Relaxed point defects in WN18 (P-3)

Each is one defect in a periodic cell, named by the atoms that it adds and removes. Nearby atoms may have rearranged, and its site needn't be the most stable one. Unless it was free, the lattice is the bulk crystal's, which may come from another functional.

One interstitial Fe atom (FeN108W6, charge +4, atomic moments summing to 4 μB), loosely relaxed in r2SCAN+rVV10:
115
Lattice="9.2773 0 -7.2616 -4.6387 8.0344 -7.2616 4.6387 8.0344 7.2616" pbc="T T T"
N 8.072 4.371 -8.457
N 5.653 6.429 -8.52
N -0.258 6.885 -8.467
N 2.745 7.969 -8.501
N 5.518 9.682 -8.537
N 6.093 12.819 -8.473
N 5.126 5.425 -8.367
N 2.129 8.924 -8.365
N 6.65 9.742 -8.38
N 4.518 4.379 -8.258
N 7.859 9.754 -8.263
N 1.52 9.971 -8.268
W 4.508 2.735 -7.208
W 9.281 10.572 -7.205
W 0.106 10.793 -7.2
N 1.499 6.133 -6.234
N 7.866 6.272 -6.242
N 4.566 11.7 -6.246
N 8.613 1.576 -6.114
N 8.966 2.689 -6.14
N 9.336 3.809 -6.103
N -1.364 6.091 -6.105
N 2.691 6.277 -6.056
N -2.15 6.97 -6.139
N 7.143 7.231 -6.066
N -2.938 7.831 -6.111
N 4.09 10.597 -6.067
N 5.967 14.212 -6.118
N 7.12 14.455 -6.143
N 8.259 14.712 -6.106
N 5.845 3.677 -6.034
N 0.258 9.193 -6.015
N 7.814 11.266 -6.028
N 3.127 3.261 -5.922
N 3.806 6.434 -5.853
N 6.45 8.119 -5.866
N 9.518 9.117 -5.917
N 3.664 9.556 -5.864
N 1.267 11.741 -5.93
N 5.476 0.967 -5.01
N 5.881 4.31 -5.004
N 0.801 8.824 -5
N -1.9 10.863 -5.005
N 7.247 10.981 -4.999
N 10.345 12.289 -5.011
N 2.645 2.8 -4.908
N 10.156 8.919 -4.904
N 1.114 12.379 -4.909
N 6.016 0.736 -4.024
N 2.146 2.412 -3.951
N 5.971 4.927 -4.037
N 1.302 8.419 -4.047
N -2.363 10.504 -4.018
N 6.666 10.753 -4.032
N 10.269 12.863 -4.02
N 10.739 8.669 -3.949
N 1.034 12.997 -3.946
N 8.239 3.067 -3.321
N -1.462 7.4 -3.312
N 7.13 13.656 -3.309
N -0.991 3.209 -3.243
N 2.609 5.316 -3.23
N 11.643 5.567 -3.247
N 7.974 7.654 -3.214
N 3.307 11.147 -3.227
N 3.258 15.331 -3.244
N 8.161 3.687 -2.36
N -0.879 7.151 -2.357
N 6.631 13.269 -2.353
N -1.067 3.783 -2.252
N 2.03 5.088 -2.262
N 11.179 5.207 -2.261
N 8.477 7.247 -2.262
N 3.396 11.762 -2.257
N 3.798 15.101 -2.257
N 5.611 6.513 -1.4
N 2.825 7.953 -1.396
N 5.471 9.639 -1.408
N 8.01 4.327 -1.34
N -0.241 6.954 -1.344
N 6.147 12.809 -1.339
N 1.02 1.36 -1.159
N 1.464 4.805 -1.232
N 5.186 5.471 -1.198
N 9.023 6.875 -1.25
N 12.216 8.24 -1.154
N 2.132 8.842 -1.197
N 6.586 9.796 -1.205
N 10.642 9.98 -1.158
N -0.062 12.265 -1.159
N 3.429 12.393 -1.227
N 0.664 14.496 -1.151
N 2.159 1.614 -1.122
N 3.313 1.854 -1.148
N 11.428 9.101 -1.125
N 0.31 13.384 -1.124
N 4.712 4.367 -1.021
N 1.41 9.8 -1.021
N 7.778 9.939 -1.027
W 9.171 5.269 -0.065
W -0.006 5.499 -0.06
W 4.771 13.339 -0.052
Fe 0 0.002 -0.003
N 7.758 6.096 0.999
N 1.416 6.318 0.999
N 4.759 11.691 0.995
N 2.626 6.327 1.115
N 7.148 7.143 1.097
N 4.15 10.644 1.105
N 3.184 3.25 1.206
N 6.533 8.097 1.234
N 9.531 9.184 1.2
N 1.205 11.702 1.194
N 3.759 6.386 1.27
N 3.624 9.641 1.259

One interstitial Fe atom (FeN108W6), loosely relaxed in r2SCAN+rVV10:
115
Lattice="9.2773 0 -7.2616 -4.6387 8.0344 -7.2616 4.6387 8.0344 7.2616" pbc="T T T"
N 1.255 8.482 -11.156
N 3.087 6.436 -9.819
Fe 4.464 7.722 -9.391
N 2.375 5.757 -9.184
N 5.819 8.857 -9.062
N 3.183 8.902 -9.042
N 5.447 6.337 -8.694
N 6.787 9.348 -8.654
N 2.222 9.426 -8.655
N 7.977 4.326 -8.528
N 5.175 5.222 -8.454
N -0.264 7.038 -8.538
N 6.08 12.711 -8.487
N 7.845 9.839 -8.38
N 1.266 10.089 -8.379
N 4.843 4.108 -8.234
W 9.197 5.287 -7.26
W 0.006 5.467 -7.331
W 4.648 13.325 -7.218
N 1.422 6.325 -6.273
N 9.244 3.638 -6.21
N 7.74 6.068 -6.179
N -1.432 6.161 -6.23
N 2.633 6.325 -6.187
N 4.111 10.57 -6.168
N 4.652 11.654 -6.18
N 3.19 3.115 -6.069
N 3.772 6.358 -6.062
N 7.121 7.107 -6.104
N -2.115 7.156 -6.106
N 0.094 9.231 -6.052
N 9.507 9.156 -6.081
N 3.626 9.534 -6.102
N 7.788 11.315 -6.075
N 1.146 11.767 -6.06
N 6.071 14.118 -6.12
N 8.761 2.543 -6.045
N 6.513 8.072 -5.983
N 7.268 14.24 -5.991
N 5.92 3.394 -5.87
N -2.793 8.06 -5.927
N 8.336 1.5 -5.826
N 8.392 14.389 -5.814
N 10.383 12.241 -5.055
N 2.682 2.773 -5.025
N 0.719 9.043 -5.035
N 10.098 8.978 -5.04
N -2.003 10.954 -4.958
N 1.072 12.33 -4.992
N 5.384 0.679 -4.901
N 5.725 4.113 -4.917
N 7.43 11.172 -4.933
N 10.643 8.741 -4.053
N 1.305 8.804 -4.072
N 2.143 2.501 -4.044
N 5.599 4.802 -4.004
N -2.436 10.565 -3.964
N 10.308 12.77 -4.034
N 1.074 12.889 -3.986
N 7.02 11.081 -3.859
N 8.298 3.439 -3.361
N -1.26 7.178 -3.361
N 3.628 11.191 -3.357
N -1.094 3.159 -3.306
N 2.292 5.526 -3.311
N 11.588 5.479 -3.266
N 8.01 7.301 -3.265
N 3.649 11.82 -2.397
N -1.167 3.736 -2.315
N 8.173 3.89 -2.309
N 11.142 5.104 -2.277
N 1.822 5.186 -2.319
N -0.81 7.015 -2.313
N 8.52 7.043 -2.268
N 3.718 15.267 -2.276
N 5.637 9.808 -1.353
N 3.595 12.469 -1.378
N 0.748 1.6 -1.283
N 1.379 4.785 -1.267
N 5.619 6.49 -1.3
N 12.148 7.735 -1.25
N 2.738 7.99 -1.302
N 6.282 13.055 -1.344
N 1.876 1.772 -1.161
N 7.994 4.321 -1.192
N 5.057 5.5 -1.154
N 9.065 6.838 -1.207
N -0.351 6.909 -1.199
N 2.087 8.93 -1.201
N 6.775 9.79 -1.216
N -0.095 12.354 -1.166
N 0.503 13.408 -1.17
N 1.039 14.42 -1.222
N 3.075 1.915 -1.095
N 11.502 8.669 -1.082
N 7.982 9.736 -1.118
N 1.425 9.941 -1.147
N 4.432 4.47 -1.047
N 10.857 9.686 -0.969
W -0.051 10.708 -0.08
W 4.485 2.776 -0.027
W 9.379 10.484 0.064
N 4.737 11.849 0.978
N 1.304 6.147 1.086
N 7.863 6.104 1.118
N 4.19 10.768 1.055
N 1.243 11.724 1.123
N 2.502 6.298 1.179
N 7.158 7.09 1.153
N 6.47 8.002 1.236
N 3.7 9.741 1.178
N 3.031 3.365 1.254
N 3.625 6.471 1.326
N 9.486 8.894 1.298
N 7.753 7.464 4.037

One interstitial Fe atom (FeN108W6, charge -2), loosely relaxed in r2SCAN+rVV10:
115
Lattice="9.2773 0 -7.2616 -4.6387 8.0344 -7.2616 4.6387 8.0344 7.2616" pbc="T T T"
N 5.59 9.521 -8.662
N 8.092 4.288 -8.456
N 5.657 6.303 -8.478
N 2.804 8.038 -8.497
N 6.71 9.708 -8.503
N 6.034 12.641 -8.526
N 4.566 4.215 -8.382
N 5.144 5.279 -8.4
N -0.253 7.061 -8.427
N 2.14 8.964 -8.381
N 7.909 9.865 -8.409
N 1.453 9.96 -8.322
W 4.543 13.248 -7.261
W -0.045 5.501 -7.153
N 4.396 11.655 -6.424
N 3.923 10.437 -6.299
N 9.358 3.66 -6.155
N 5.989 14.093 -6.159
N 8.777 2.595 -6.094
N 5.873 3.619 -6.058
N 7.875 6.066 -6.133
N -1.494 6.324 -6.096
N 7.211 7.075 -6.075
N 9.557 9.186 -6.062
N 7.796 11.274 -6.1
N 7.184 14.21 -6.09
N 8.261 1.581 -5.991
N 3.152 3.201 -6.003
N 1.374 6.316 -6.032
N 2.586 6.34 -6.038
N 3.73 6.405 -5.975
N -2.182 7.31 -6.014
N 6.554 8.009 -5.976
N 0.23 9.211 -6.015
N 1.227 11.746 -6.027
N 8.323 14.342 -5.971
N -2.855 8.234 -5.89
N 4.042 9.741 -5.288
N 7.032 10.851 -5.276
N 5.472 0.845 -4.95
N 5.705 4.217 -5.021
N 0.788 9.013 -4.961
N 10.166 9.015 -5.032
N -1.887 10.951 -4.979
N 10.452 12.328 -4.984
N 2.701 2.851 -4.941
N 1.225 12.262 -4.937
N 6.297 10.55 -4.424
N 10.735 8.793 -4.056
N 6.035 0.59 -3.978
N 5.598 4.806 -4.037
N 1.305 8.755 -3.966
N -2.319 10.609 -3.971
N 10.453 12.871 -3.969
N 2.218 2.557 -3.937
N 1.292 12.782 -3.912
Fe 4.821 9.827 -3.724
N 8.175 3.103 -3.336
N 8.069 7.369 -3.294
N 6.923 13.242 -3.261
N 3.351 15.399 -3.264
N -1.042 3.085 -3.217
N 2.439 5.59 -3.231
N 11.62 5.55 -3.209
N -1.368 7.371 -3.207
N 3.597 10.927 -2.915
N 8.072 3.783 -2.407
N 11.132 5.121 -2.256
N 1.962 5.212 -2.255
N 8.568 7.135 -2.276
N -1.081 3.681 -2.235
N -0.833 7.09 -2.228
N 5.788 9.475 -2.161
N 6.509 13.105 -2.192
N 3.855 15.222 -2.245
N 3.593 11.73 -2.061
N 6.786 9.643 -1.58
N 7.91 4.502 -1.457
N 5.552 6.515 -1.379
N 0.918 1.646 -1.255
N 12.105 7.946 -1.268
N 1.026 14.531 -1.268
N 1.513 4.771 -1.223
N 5.121 5.468 -1.21
N -0.257 6.866 -1.189
N 9.094 6.95 -1.209
N 2.718 7.988 -1.24
N 2.071 8.934 -1.151
N 3.479 12.536 -1.182
N 0.529 13.501 -1.179
N 2.051 1.775 -1.149
N 3.256 1.879 -1.094
N 4.626 4.369 -1.095
N 11.413 8.852 -1.138
N 7.856 9.8 -1.069
N 10.712 9.833 -1.053
N 1.45 9.968 -1.122
N -0.02 12.425 -1.133
N 6.156 12.933 -1.051
W 4.654 2.74 -0.013
W 0.032 5.3 0.037
W 9.244 10.603 0.001
W -0.011 10.776 -0.028
N 7.72 6.088 1.052
N 1.424 6.168 1.113
N 7.146 7.152 1.064
N 6.548 8.131 1.137
N 3.156 3.308 1.211
N 2.625 6.273 1.209
N 3.738 9.703 1.166
N 4.162 10.771 1.159
N 1.24 11.785 1.201
N 4.634 11.884 1.215
N 9.495 9.078 1.291
N 3.755 6.4 1.355

One interstitial Fe atom (FeN108W6, charge -1, atomic moments summing to 1.2 μB), loosely relaxed in r2SCAN+rVV10:
115
Lattice="9.2773 0 -7.2616 -4.6387 8.0344 -7.2616 4.6387 8.0344 7.2616" pbc="T T T"
N 5.574 9.526 -8.582
N 8.078 4.323 -8.46
N 5.664 6.347 -8.457
N 2.775 8.023 -8.453
N 6.044 12.659 -8.532
N 4.582 4.253 -8.362
N 5.158 5.319 -8.378
N -0.261 7.005 -8.438
N 2.102 8.946 -8.364
N 6.697 9.706 -8.432
N 1.412 9.941 -8.33
N 7.898 9.852 -8.346
W 4.514 13.253 -7.314
W -0.008 5.498 -7.139
N 4.381 11.633 -6.444
N 3.947 10.45 -6.266
N 8.768 2.621 -6.098
N 9.332 3.695 -6.147
N 7.868 6.117 -6.132
N -1.455 6.289 -6.079
N 1.418 6.319 -6.072
N 7.813 11.332 -6.071
N 5.941 14.042 -6.145
N 7.135 14.203 -6.104
N 8.267 1.597 -6.003
N 3.166 3.223 -6.004
N 5.903 3.644 -6.034
N 2.629 6.337 -6.029
N 7.218 7.126 -6.012
N -2.178 7.256 -6.015
N 0.194 9.174 -6.021
N 9.575 9.191 -6.048
N 1.202 11.717 -6.041
N 8.271 14.36 -6.007
N 3.769 6.406 -5.932
N -2.88 8.156 -5.902
N 6.58 8.064 -5.842
N 4.013 9.64 -5.365
N 7.053 11.024 -5.22
N 5.472 0.832 -4.953
N 2.703 2.844 -4.955
N 5.755 4.239 -4.994
N 0.781 9.01 -4.979
N 10.202 9.021 -5.027
N -1.908 10.915 -4.97
N 1.204 12.242 -4.954
N 10.412 12.334 -5.001
N 6.287 10.837 -4.358
N 10.78 8.804 -4.057
N 6.011 0.538 -3.978
N 2.213 2.528 -3.962
N 5.664 4.838 -4.013
N 1.33 8.788 -3.99
N -2.335 10.566 -3.962
N 10.386 12.896 -3.997
N 1.277 12.769 -3.933
Fe 4.843 9.713 -3.727
N 8.161 3.007 -3.314
N 8.148 7.406 -3.317
N 3.323 15.356 -3.264
N -1.072 3.155 -3.243
N 11.626 5.531 -3.235
N 2.41 5.562 -3.238
N -1.356 7.385 -3.211
N 7.037 13.467 -3.187
N 3.643 11.016 -2.921
N 8.073 3.733 -2.422
N -1.106 3.737 -2.251
N 11.141 5.116 -2.276
N 1.942 5.194 -2.253
N 8.614 7.153 -2.291
N 3.834 15.17 -2.251
N -0.816 7.112 -2.233
N 6.548 13.207 -2.178
N 5.809 9.297 -2.085
N 3.53 11.752 -2.027
N 6.829 9.561 -1.572
N 7.923 4.508 -1.511
N 5.576 6.457 -1.373
N 0.873 1.634 -1.282
N 12.088 7.948 -1.292
N 2.806 8.008 -1.336
N 0.982 14.502 -1.274
N 2.006 1.756 -1.163
N 1.5 4.766 -1.213
N 5.113 5.423 -1.211
N -0.234 6.894 -1.196
N 9.108 6.952 -1.211
N 2.127 8.928 -1.203
N 11.413 8.863 -1.153
N 0.504 13.463 -1.185
N 3.211 1.853 -1.094
N 4.588 4.337 -1.099
N 7.878 9.795 -1.082
N 1.47 9.936 -1.13
N 10.729 9.858 -1.058
N -0.022 12.374 -1.143
N 3.359 12.508 -1.125
N 6.084 12.878 -1.11
W 4.611 2.711 -0.017
W 0.022 5.329 0.033
W 9.291 10.65 0.027
W 0.026 10.738 -0.043
N 7.702 6.073 1.003
N 7.134 7.141 1.041
N 1.43 6.19 1.104
N 6.547 8.124 1.13
N 4.179 10.764 1.144
N 3.132 3.283 1.222
N 2.634 6.283 1.192
N 3.748 9.701 1.154
N 1.235 11.769 1.195
N 4.663 11.874 1.193
N 3.766 6.402 1.329
N 9.514 9.097 1.283

One interstitial Fe atom (FeN108W6, charge +1, atomic moments summing to 3 μB), loosely relaxed in r2SCAN+rVV10:
115
Lattice="9.2773 0 -7.2616 -4.6387 8.0344 -7.2616 4.6387 8.0344 7.2616" pbc="T T T"
N 5.664 6.444 -8.539
N 2.762 7.963 -8.525
N 5.496 9.687 -8.545
N 6.094 12.823 -8.453
N 8.063 4.366 -8.422
N 5.127 5.442 -8.407
N -0.249 6.9 -8.431
N 2.15 8.924 -8.404
N 6.632 9.739 -8.408
N 4.518 4.396 -8.315
N 7.841 9.748 -8.309
N 1.541 9.969 -8.319
W 4.55 2.747 -7.252
W 9.259 10.599 -7.254
W 0.096 10.765 -7.251
N 1.491 6.123 -6.203
N 7.87 6.267 -6.196
N 4.564 11.703 -6.214
N 8.618 1.605 -6.113
N 8.963 2.714 -6.115
N 5.862 3.692 -6.064
N 9.355 3.836 -6.082
N -1.352 6.073 -6.081
N 2.686 6.264 -6.067
N -2.12 6.98 -6.12
N 7.151 7.234 -6.076
N -2.895 7.846 -6.11
N 0.27 9.155 -6.059
N 4.072 10.605 -6.076
N 7.788 11.283 -6.051
N 5.936 14.195 -6.089
N 7.101 14.431 -6.109
N 8.229 14.707 -6.081
N 3.155 3.266 -5.942
N 3.807 6.423 -5.891
N 6.452 8.127 -5.908
N 9.505 9.14 -5.931
N 3.632 9.563 -5.898
N 1.255 11.705 -5.939
N 5.457 0.969 -5.037
N 5.846 4.286 -5.011
N 0.798 8.862 -5.012
N -1.884 10.865 -5.019
N 7.28 10.96 -5.002
N 10.35 12.278 -5.042
N 2.679 2.811 -4.926
N 10.13 8.948 -4.913
N 1.103 12.343 -4.921
N 5.993 0.752 -4.042
N 2.178 2.423 -3.969
N 5.883 4.872 -4.022
N 1.293 8.528 -4.029
N 10.713 8.705 -3.953
N -2.339 10.506 -4.026
N 6.75 10.698 -4.015
N 10.27 12.844 -4.044
N 1.022 12.966 -3.96
N 8.254 3.103 -3.305
N -1.438 7.367 -3.312
N 7.098 13.646 -3.295
N -0.993 3.226 -3.217
N 2.527 5.37 -3.249
N 11.617 5.567 -3.238
N 7.984 7.543 -3.235
N 3.395 11.201 -3.244
N 3.283 15.315 -3.22
N -0.854 7.124 -2.353
N 8.173 3.726 -2.344
N 1.997 5.108 -2.262
N 8.479 7.208 -2.252
N 3.431 11.785 -2.254
N 6.597 13.258 -2.338
N -1.072 3.793 -2.219
N 11.161 5.206 -2.246
N 3.819 15.099 -2.226
N 5.644 6.507 -1.366
N 2.824 7.943 -1.357
N 5.469 9.648 -1.373
N 8.023 4.365 -1.326
N -0.229 6.931 -1.335
N 6.122 12.804 -1.321
N 1.05 1.364 -1.182
N 2.177 1.639 -1.155
N 3.342 1.874 -1.176
N 1.489 4.786 -1.212
N 5.205 5.465 -1.189
N 9.008 6.916 -1.205
N 12.17 8.226 -1.153
N 2.126 8.836 -1.189
N 6.589 9.806 -1.197
N 10.626 9.998 -1.182
N -0.079 12.233 -1.181
N 3.414 12.377 -1.199
N 0.659 14.465 -1.151
N 4.714 4.366 -1.051
N 11.395 9.092 -1.143
N 1.407 9.803 -1.068
N 7.785 9.947 -1.06
N 0.314 13.356 -1.148
Fe 0 0.001 -0.001
W 9.179 5.306 -0.014
W 0.02 5.472 -0.01
W 4.725 13.321 -0.009
N 1.435 6.323 1.043
N 7.737 6.101 1.054
N 2.644 6.332 1.142
N 7.127 7.145 1.139
N 4.15 10.627 1.145
N 4.759 11.673 1.053
N 3.182 3.247 1.187
N 9.525 9.168 1.168
N 1.215 11.706 1.16
N 3.78 6.383 1.278
N 6.515 8.106 1.261
N 3.613 9.624 1.277

One interstitial Fe atom (FeN108W6, charge +3, atomic moments summing to 4.7 μB), loosely relaxed in r2SCAN+rVV10:
115
Lattice="9.2773 0 -7.2616 -4.6387 8.0344 -7.2616 4.6387 8.0344 7.2616" pbc="T T T"
N 8.059 4.369 -8.458
N 5.651 6.433 -8.525
N -0.258 6.901 -8.459
N 2.739 7.969 -8.51
N 5.522 9.692 -8.535
N 6.104 12.823 -8.472
N 5.127 5.425 -8.387
N 2.121 8.924 -8.383
N 6.656 9.753 -8.39
N 4.525 4.375 -8.289
N 7.866 9.765 -8.284
N 1.509 9.969 -8.293
W 4.536 2.745 -7.199
W 9.272 10.591 -7.199
W 0.1 10.776 -7.198
N 1.475 6.128 -6.235
N 7.871 6.257 -6.243
N 4.578 11.717 -6.24
N 8.593 1.577 -6.101
N 8.955 2.688 -6.124
N 9.336 3.802 -6.088
N -1.382 6.086 -6.091
N 2.668 6.272 -6.068
N -2.152 6.977 -6.127
N 7.147 7.215 -6.074
N -2.928 7.85 -6.104
N 4.096 10.616 -6.075
N 5.97 14.219 -6.097
N 7.126 14.445 -6.127
N 8.269 14.687 -6.1
N 5.835 3.693 -6.027
N 0.272 9.18 -6.023
N 7.811 11.26 -6.024
N 3.139 3.263 -5.926
N 3.785 6.428 -5.877
N 6.453 8.104 -5.882
N 9.508 9.125 -5.919
N 3.662 9.575 -5.885
N 1.26 11.723 -5.932
N 5.474 0.958 -5.012
N 5.873 4.319 -4.993
N 0.803 8.828 -4.995
N -1.91 10.86 -5.005
N 7.248 10.978 -4.991
N 10.357 12.299 -5.017
N 2.644 2.801 -4.92
N 10.149 8.923 -4.91
N 1.114 12.372 -4.918
N 6.009 0.731 -4.022
N 2.13 2.413 -3.971
N 5.954 4.932 -4.024
N 1.3 8.445 -4.032
N 10.737 8.668 -3.959
N -2.375 10.507 -4.017
N 6.675 10.742 -4.023
N 10.285 12.881 -4.03
N 1.04 13.002 -3.963
N 8.237 3.066 -3.301
N -1.464 7.403 -3.305
N 7.146 13.657 -3.291
N -1.011 3.189 -3.233
N 2.601 5.328 -3.241
N 11.653 5.563 -3.248
N 7.975 7.625 -3.231
N 3.324 11.141 -3.241
N 3.269 15.338 -3.243
N -0.875 7.148 -2.354
N 8.163 3.697 -2.347
N 2.028 5.093 -2.273
N 11.188 5.208 -2.26
N 8.473 7.242 -2.27
N 3.405 11.752 -2.272
N 6.632 13.269 -2.342
N 3.803 15.112 -2.252
N -1.082 3.773 -2.246
N 5.615 6.495 -1.378
N 2.823 7.966 -1.383
N 5.493 9.643 -1.387
N 8.017 4.347 -1.333
N -0.233 6.946 -1.346
N 6.137 12.807 -1.336
N 1.01 1.384 -1.163
N 3.309 1.849 -1.168
N 1.465 4.811 -1.24
N 5.181 5.453 -1.189
N 9.006 6.89 -1.243
N 12.206 8.221 -1.159
N 2.129 8.856 -1.191
N 6.61 9.799 -1.195
N 10.658 9.984 -1.173
N -0.06 12.269 -1.177
N 3.442 12.376 -1.236
N 0.685 14.493 -1.162
N 2.153 1.624 -1.136
N 11.429 9.094 -1.136
N 0.322 13.383 -1.14
N 4.7 4.351 -1.024
N 1.406 9.814 -1.022
N 7.803 9.942 -1.027
W 9.176 5.293 -0.067
W 0.006 5.482 -0.066
W 4.741 13.323 -0.063
Fe 0 0.001 -0.001
N 7.769 6.1 1.03
N 1.409 6.306 1.02
N 4.751 11.695 1.028
N 2.62 6.318 1.126
N 7.156 7.145 1.12
N 4.148 10.644 1.125
N 3.173 3.245 1.206
N 6.537 8.1 1.247
N 9.535 9.169 1.196
N 1.216 11.703 1.194
N 3.754 6.377 1.269
N 3.624 9.637 1.262
